Relaxed point defects in CaAl2O4 (P21/c)

Each is one defect in a periodic cell, named by the atoms that it adds and removes. Nearby atoms may have rearranged, and its site needn't be the most stable one. Unless it was free, the lattice is the bulk crystal's, which may come from another functional.

Al in place of one O atom (Al33Ca16O63, charge +2, atomic moments summing to 0.5 μB), loosely relaxed in r2SCAN+rVV10:
112
Lattice="7.8878 -8.5753 -0.131 -7.8878 -8.5753 0.131 -7.1698 0 -10.0986" pbc="T T T"
O -4.789 -12.432 -9.81
O -5.515 -9.156 -9.7
O -5.059 -3.637 -9.676
O -13.325 -9.152 -9.594
O -3.359 -7.234 -9.501
O -5.924 -14.97 -9.433
O -6.065 -6.406 -9.268
Al -1.725 -7.698 -9.055
Al -9.849 -7.734 -9
Al -4.936 -7.667 -8.893
Al -12.623 -7.649 -8.912
Al -9.04 -13.336 -8.759
Ca -7.196 -1.798 -8.767
Al -5.871 -13.394 -8.682
Ca -7.386 -10.309 -8.723
O -7.425 -12.649 -8.596
Ca -11.467 -10.638 -8.591
Al -5.878 -4.786 -8.639
Al -9.088 -4.735 -8.615
Ca -3.588 -10.449 -8.511
O -7.492 -4.157 -8.301
O -1.611 -9.198 -8.128
O -1.199 -6.335 -8.08
O -9.496 -9.209 -8.048
O -9.277 -6.374 -8.002
O -2.282 -12.254 -7.889
O -10.043 -12.256 -7.829
O -4.532 -8.113 -7.229
O -12.396 -7.979 -7.183
O -5.638 -10.692 -7.145
O -5.478 -2.114 -7.118
O -5.244 -13.521 -7.049
O -5.191 -4.978 -6.999
O 0.741 -8.486 -6.908
O -7.231 -8.384 -6.69
Ca -3.24 -14.874 -6.475
Al -0.869 -9.054 -6.536
Al 2.35 -9.066 -6.529
Ca -3.18 -6.354 -6.513
Al -8.859 -8.999 -6.4
Ca 0.439 -6.196 -6.369
Al -5.671 -9.107 -6.343
Ca -7.458 -6.106 -6.258
Al -1.848 -3.359 -6.266
Al -1.93 -11.895 -6.2
Al -5.129 -12.024 -6.111
Al -5.034 -3.468 -6.092
O -0.792 -10.638 -5.818
O -8.673 -10.614 -5.747
O -3.523 -11.475 -5.638
O -3.417 -3.05 -5.593
O -1.323 -13.389 -5.461
O -1.61 -7.84 -5.515
O -1.287 -4.851 -5.486
O -9.676 -7.872 -5.339
O 2.623 -9.199 -4.802
O -5.938 -12.312 -4.574
O -5.459 -9.277 -4.615
O -5.78 -3.732 -4.486
O -3.756 -14.173 -4.36
O 1.478 -6.539 -4.36
O -6.387 -6.469 -4.174
O -3.652 -5.772 -4.185
Al -2.142 -13.666 -3.92
Al -2.012 -5.123 -3.914
Al -5.361 -13.796 -3.793
Ca 0.228 -11.097 -3.807
Al -1.342 -8.086 -3.811
Ca -7.677 -10.99 -3.696
Al 1.752 -8.14 -3.723
Al -5.254 -5.232 -3.73
Al -6.294 -8.121 -3.614
Al -9.465 -8.029 -3.606
Ca -3.917 -2.174 -3.555
Ca -4.028 -10.823 -3.477
O 0.166 -8.83 -3.402
O -7.888 -8.693 -3.236
O -2.04 -12.16 -3.004
O -1.399 -6.503 -3.005
O -1.961 -3.634 -2.974
O -1.613 -15.019 -2.944
O -2.523 -9.052 -2.909
O 5.283 -9.084 -2.929
O 2.799 -4.907 -2.219
O 1.992 -10.755 -2.144
O 2.405 -7.944 -2.084
O -6.088 -10.865 -1.991
O -5.545 -8.03 -2.012
Ca -3.47 -7.054 -2.045
O -4.916 -4.93 -1.921
O 0.27 -12.993 -1.78
Ca 4.31 -6.503 -1.558
Al -1.337 -12.363 -1.39
Al 1.792 -12.3 -1.41
O 0.174 -4.572 -1.417
Ca 0.093 -15.361 -1.339
Ca 0.212 -6.865 -1.284
Al 1.775 -3.854 -1.285
Al -1.35 -3.749 -1.323
Al -2.213 -9.533 -1.21
Al 5.667 -9.465 -1.249
Al -5.482 -9.517 -1.065
Al 2.516 -9.409 -1.123
O -1.064 -10.746 -0.767
O -3.823 -10.053 -0.774
O -1.084 -2.146 -0.715
O 4.104 -9.959 -0.63
O -1.827 -7.964 -0.455
O 6.235 -7.966 -0.501
O -2.185 -13.487 -0.371
O -2.484 -4.633 -0.241
Al -4.233 -5.091 -0.112

Al in place of one O atom (Al33Ca16O63, charge +4, atomic moments summing to 0.4 μB), loosely relaxed in r2SCAN+rVV10:
112
Lattice="7.8878 -8.5753 -0.131 -7.8878 -8.5753 0.131 -7.1698 0 -10.0986" pbc="T T T"
O -4.641 -12.488 -9.864
Al -2.935 -12.018 -9.942
O -5.106 -3.621 -9.676
O -13.632 -9.207 -9.568
O -5.425 -9.247 -9.604
O -3.342 -7.327 -9.401
O -6.038 -6.432 -9.403
O -6.081 -15.01 -9.313
Al -1.662 -7.665 -9.051
Al -9.881 -7.863 -9.038
Al -4.975 -7.676 -8.887
Al -8.933 -13.313 -8.793
Ca -7.255 -2.087 -8.766
Al -5.78 -13.395 -8.741
Ca -7.443 -10.312 -8.734
Al -9.038 -4.952 -8.714
Al -5.827 -4.863 -8.688
O -7.323 -12.608 -8.645
Al -5.715 -16.491 -8.536
Ca -11.486 -10.648 -8.472
O -2.22 -12.136 -8.256
O -7.485 -4.373 -8.269
O -1.561 -9.148 -8.111
O -1.1 -6.316 -8.093
Ca -3.676 -10.034 -8.004
O -9.597 -9.257 -7.995
O -9.423 -6.458 -7.996
O -9.958 -12.252 -7.862
O 0.925 -8.427 -7.21
O -12.347 -8.234 -7.195
O -4.654 -8.102 -7.167
O -5.146 -13.52 -7.104
O -5.736 -10.657 -7.063
O -5.087 -5.057 -7.098
O -5.583 -2.232 -7.13
O -7.353 -8.339 -6.715
Al -0.7 -9.012 -6.604
Ca -3.125 -6.373 -6.606
Ca -3.294 -15.027 -6.498
Al 2.389 -9.253 -6.457
Al -1.847 -11.881 -6.397
Al -8.941 -9.018 -6.366
Al -5.849 -9.072 -6.265
Ca -7.45 -6.085 -6.288
Ca 0.44 -6.079 -6.269
Al -1.815 -3.336 -6.291
Al -5.096 -12.029 -6.164
Al -5.01 -3.572 -6.16
O -0.64 -10.661 -6.022
O -3.449 -11.351 -5.923
O -8.633 -10.616 -5.716
O -3.428 -2.952 -5.734
O -1.386 -13.396 -5.64
O -1.383 -7.849 -5.497
O -1.277 -4.827 -5.501
O -9.807 -7.979 -5.264
O 2.392 -9.348 -4.737
O -5.842 -12.324 -4.598
O -5.614 -9.328 -4.551
O -5.836 -3.806 -4.626
O -3.73 -14.108 -4.469
O -3.672 -5.746 -4.455
O 1.55 -6.581 -4.287
O -6.437 -6.538 -4.272
Al -2.105 -13.676 -4.014
Al -2.091 -5.133 -3.978
Al -5.27 -5.31 -3.889
Al -5.29 -13.803 -3.784
Ca 0.311 -11.065 -3.848
Ca -7.532 -10.963 -3.729
Al -1.422 -8.051 -3.738
Ca -3.968 -10.784 -3.608
Al 1.73 -8.186 -3.61
Ca -3.948 -2.298 -3.605
Al -9.541 -8.096 -3.539
Al -6.356 -8.11 -3.528
O 0.102 -8.76 -3.228
O -1.945 -12.164 -3.106
O -7.951 -8.722 -3.128
O -1.664 -15.035 -2.982
O -1.524 -6.454 -2.965
O -2.017 -3.637 -3.039
O -2.633 -9.018 -2.864
O 5.158 -9.14 -2.845
O -4.897 -4.939 -2.203
O 2.894 -4.907 -2.218
O 2.052 -10.862 -2.111
O 2.481 -8.077 -1.999
O -5.794 -10.775 -1.929
O -5.635 -7.893 -1.932
O 0.285 -13.025 -1.708
Ca -3.578 -6.755 -1.688
O 0.289 -4.504 -1.603
Al 1.892 -12.49 -1.482
Ca 4.332 -6.527 -1.523
Al -1.276 -3.812 -1.473
Al -1.332 -12.371 -1.435
Ca 0.233 -6.853 -1.383
Ca 0.051 -15.348 -1.334
Al 1.89 -3.799 -1.315
Al 5.677 -9.543 -1.224
Al -2.232 -9.413 -1.177
Al 2.522 -9.558 -1.045
Al -5.496 -9.339 -0.938
O -1.252 -10.764 -0.748
O -1.127 -2.257 -0.712
O 4.145 -10.332 -0.461
O 6.181 -8.023 -0.518
O -2.136 -13.533 -0.394
O -1.654 -7.918 -0.391
O -3.817 -9.439 -0.349
O -2.443 -4.63 -0.316

Al in place of one O atom (Al33Ca16O63, charge -2, atomic moments summing to 0.3 μB), loosely relaxed in r2SCAN+rVV10:
112
Lattice="7.8878 -8.5753 -0.131 -7.8878 -8.5753 0.131 -7.1698 0 -10.0986" pbc="T T T"
O -5.113 -3.565 -9.789
O -5.443 -12.011 -9.661
O -5.526 -9.14 -9.725
O -13.518 -9.091 -9.619
O -3.353 -7.319 -9.618
O -5.94 -6.343 -9.414
Al -11.514 -5.841 -9.415
Al -1.751 -7.741 -9.057
Al -4.92 -7.67 -8.974
Al -9.693 -7.643 -8.997
O -6.693 -15.16 -8.878
Ca -7.201 -10.531 -8.84
Al -9.03 -4.878 -8.785
Al -5.944 -13.486 -8.672
Al -9.132 -13.356 -8.7
Ca -3.623 -10.74 -8.653
Al -13.098 -7.588 -8.694
Al -5.801 -4.76 -8.709
Ca -7.373 -1.96 -8.72
Ca -11.545 -10.448 -8.458
O -7.559 -12.751 -8.251
O -7.394 -4.267 -8.212
O -1.656 -9.223 -8.109
O -1.908 -12.091 -8.036
O -9.577 -9.157 -8.015
O -1.436 -6.354 -8.027
O -10.175 -12.214 -7.866
O -9.001 -6.441 -7.869
O -4.59 -8.025 -7.282
O -5.586 -10.664 -7.106
O -12.524 -8.169 -7.096
O -5.024 -4.958 -7.119
O -5.614 -2.154 -7.128
O -5.342 -13.548 -6.953
O 0.621 -8.48 -6.752
O -7.22 -8.382 -6.659
Ca 0.463 -6.142 -6.563
Ca -3.255 -15.026 -6.544
Al -0.986 -9.083 -6.479
Ca -3.217 -6.389 -6.511
Al 2.186 -9.17 -6.426
Al -5.65 -9.068 -6.368
Al -8.835 -9.006 -6.42
Ca -7.365 -6.034 -6.357
Al -1.804 -11.958 -6.302
Al -1.87 -3.325 -6.313
Al -5.021 -3.483 -6.163
Al -5.089 -12.037 -6.135
O -3.431 -11.566 -5.791
O -0.784 -10.657 -5.757
O -8.648 -10.629 -5.759
O -3.443 -2.944 -5.631
O -1.285 -13.448 -5.503
O -1.301 -4.826 -5.549
O -1.84 -7.971 -5.447
O -9.701 -7.957 -5.312
O 2.464 -9.322 -4.711
O -5.903 -3.775 -4.676
O -5.361 -9.223 -4.648
O -5.77 -12.251 -4.527
O -3.701 -14.261 -4.397
O 1.511 -6.511 -4.384
O -3.691 -5.696 -4.355
O -6.384 -6.504 -4.289
Al -2.084 -13.746 -3.965
Al -2.063 -5.101 -4.001
Al -5.309 -5.215 -3.851
Al -5.283 -13.799 -3.806
Ca 0.278 -11.09 -3.763
Ca -7.559 -11.047 -3.71
Al -1.478 -8.087 -3.749
Al 1.667 -8.119 -3.711
Ca -3.919 -10.785 -3.614
Al -9.41 -8.11 -3.601
Al -6.238 -8.107 -3.621
Ca -4 -2.315 -3.453
O 0.073 -8.774 -3.381
O -7.819 -8.763 -3.264
O -1.477 -6.463 -3.058
O -1.992 -12.244 -3.032
O 5.302 -9.16 -2.954
O -2.018 -3.642 -3.023
O -1.564 -15.091 -2.948
O -2.598 -9.055 -2.8
O -4.916 -4.73 -2.224
O -4.874 -13.431 -2.118
O 1.907 -10.815 -2.116
O -5.78 -10.689 -2.056
O 2.409 -7.973 -2.116
O 0.439 -4.243 -2.093
O -5.515 -7.9 -2.027
Ca -3.486 -6.654 -1.828
O 0.296 -13.104 -1.731
Ca 4.351 -6.586 -1.607
Al -1.142 -3.789 -1.493
Al -1.306 -12.452 -1.405
Al 1.973 -3.708 -1.435
Al 1.872 -12.42 -1.287
Al 5.64 -9.546 -1.27
Ca 0.067 -6.641 -1.266
Ca 0.115 -15.391 -1.169
Al 2.45 -9.453 -1.152
Al -2.213 -9.495 -1.118
Al -5.407 -9.329 -1
O -1.161 -10.832 -0.776
O 4.058 -10.036 -0.709
O -1.1 -2.218 -0.746
O -3.803 -9.805 -0.474
O 6.197 -8.053 -0.511
O -1.589 -8.03 -0.384
O -1.479 -5.081 -0.418
O -2.139 -13.564 -0.34

Al in place of one Ca atom (Al33Ca15O64, charge +1), loosely relaxed in r2SCAN+rVV10:
112
Lattice="7.8878 -8.5753 -0.131 -7.8878 -8.5753 0.131 -7.1698 0 -10.0986" pbc="T T T"
O -5.489 -9.06 -9.851
O -3.289 -7.136 -9.944
O -5.126 -12.165 -9.737
O -4.965 -3.629 -9.74
O -13.383 -9.124 -9.629
O -6.032 -14.955 -9.381
O -11.213 -7.2 -9.379
O -5.947 -6.306 -9.434
Al -1.765 -7.771 -9.159
Al -4.856 -7.599 -9.102
Ca -7.255 -10.389 -8.866
Al -9.603 -7.749 -8.918
Al -9.188 -13.385 -8.778
Al -12.809 -7.649 -8.826
Ca -7.253 -1.794 -8.795
Al -5.952 -13.337 -8.731
Al -9.003 -4.812 -8.723
Al -5.822 -4.735 -8.687
O -7.586 -12.74 -8.566
Ca -3.637 -10.69 -8.605
Ca -11.484 -10.572 -8.489
O -7.432 -4.132 -8.341
O -1.768 -9.199 -8.126
O -1.372 -6.398 -8.134
O -2.244 -3.711 -7.951
O -2.209 -12.377 -7.929
O -9.54 -9.207 -7.929
O -9.08 -6.392 -7.927
O -4.519 -8.029 -7.42
O -5.557 -2.118 -7.161
O -5.328 -13.485 -7.079
O -5.65 -10.645 -7.136
O -12.497 -8.03 -7.135
O -5.131 -4.959 -7.068
O 0.629 -8.493 -6.956
O -7.228 -8.331 -6.68
Ca -3.212 -14.892 -6.639
Al -0.984 -9.063 -6.542
Al 2.22 -9.106 -6.512
Ca -3.202 -6.347 -6.489
Al -5.639 -9.015 -6.427
Ca 0.416 -6.182 -6.444
Al -8.821 -8.994 -6.317
Ca -7.438 -6.033 -6.258
Al -1.849 -3.335 -6.266
Al -1.903 -11.961 -6.238
Al -5.149 -12.014 -6.117
Al -5.037 -3.454 -6.146
O -3.51 -11.462 -5.758
O -0.815 -10.654 -5.836
O -8.652 -10.618 -5.664
O -3.436 -2.934 -5.665
O -1.298 -4.857 -5.521
O -1.349 -13.433 -5.391
O -1.662 -7.879 -5.441
O -9.673 -7.861 -5.247
O 2.429 -9.284 -4.784
O -5.42 -9.15 -4.68
O -3.838 -14.123 -4.6
O -5.86 -3.711 -4.605
O -5.881 -12.26 -4.508
O 1.455 -6.502 -4.365
O -3.704 -5.636 -4.365
O -6.421 -6.433 -4.229
Al -2.068 -5.138 -3.956
Al -2.297 -13.719 -3.923
Al -5.339 -13.802 -3.811
Ca 0.296 -10.976 -3.818
Al -5.296 -5.19 -3.805
Al -1.429 -8.057 -3.71
Al 1.762 -8.088 -3.699
Ca -7.681 -10.985 -3.576
Ca -3.957 -10.695 -3.635
Al -6.243 -8.042 -3.602
Al -9.564 -8.064 -3.51
Ca -3.961 -2.324 -3.533
O 0.159 -8.66 -3.227
O -7.885 -8.494 -3.116
O -2.152 -12.248 -2.984
O -1.938 -3.671 -3.003
O -2.493 -9.145 -2.85
O -1.563 -6.476 -2.937
O -2.491 -0.782 -2.842
O -2.219 -15.114 -2.713
O 1.977 -10.766 -2.15
O 2.698 -7.906 -2.193
O 3.071 -5.083 -2.171
O -4.984 -4.833 -2.111
O -5.819 -10.837 -2.034
O -5.468 -7.957 -2.003
O 0.419 -4.48 -1.798
O 0.226 -13.087 -1.721
Al -1.383 -12.449 -1.413
Al 1.814 -12.357 -1.364
Ca -3.543 -6.511 -1.446
Al 4.305 -6.25 -1.443
Al -1.2 -3.888 -1.406
Al 1.992 -3.846 -1.356
Ca 0.182 -15.454 -1.304
Al 5.722 -9.601 -1.269
Ca 0.107 -6.797 -1.296
Al -2.195 -9.528 -1.158
Al 2.601 -9.402 -1.214
Al -5.371 -9.441 -1.046
O -1.15 -10.859 -0.751
O -1.025 -2.285 -0.746
O 4.145 -9.984 -0.623
O -3.771 -9.909 -0.534
O 6.36 -8.138 -0.48
O -2.391 -13.606 -0.442
O -2.016 -5.022 -0.356
O -1.599 -8.073 -0.338
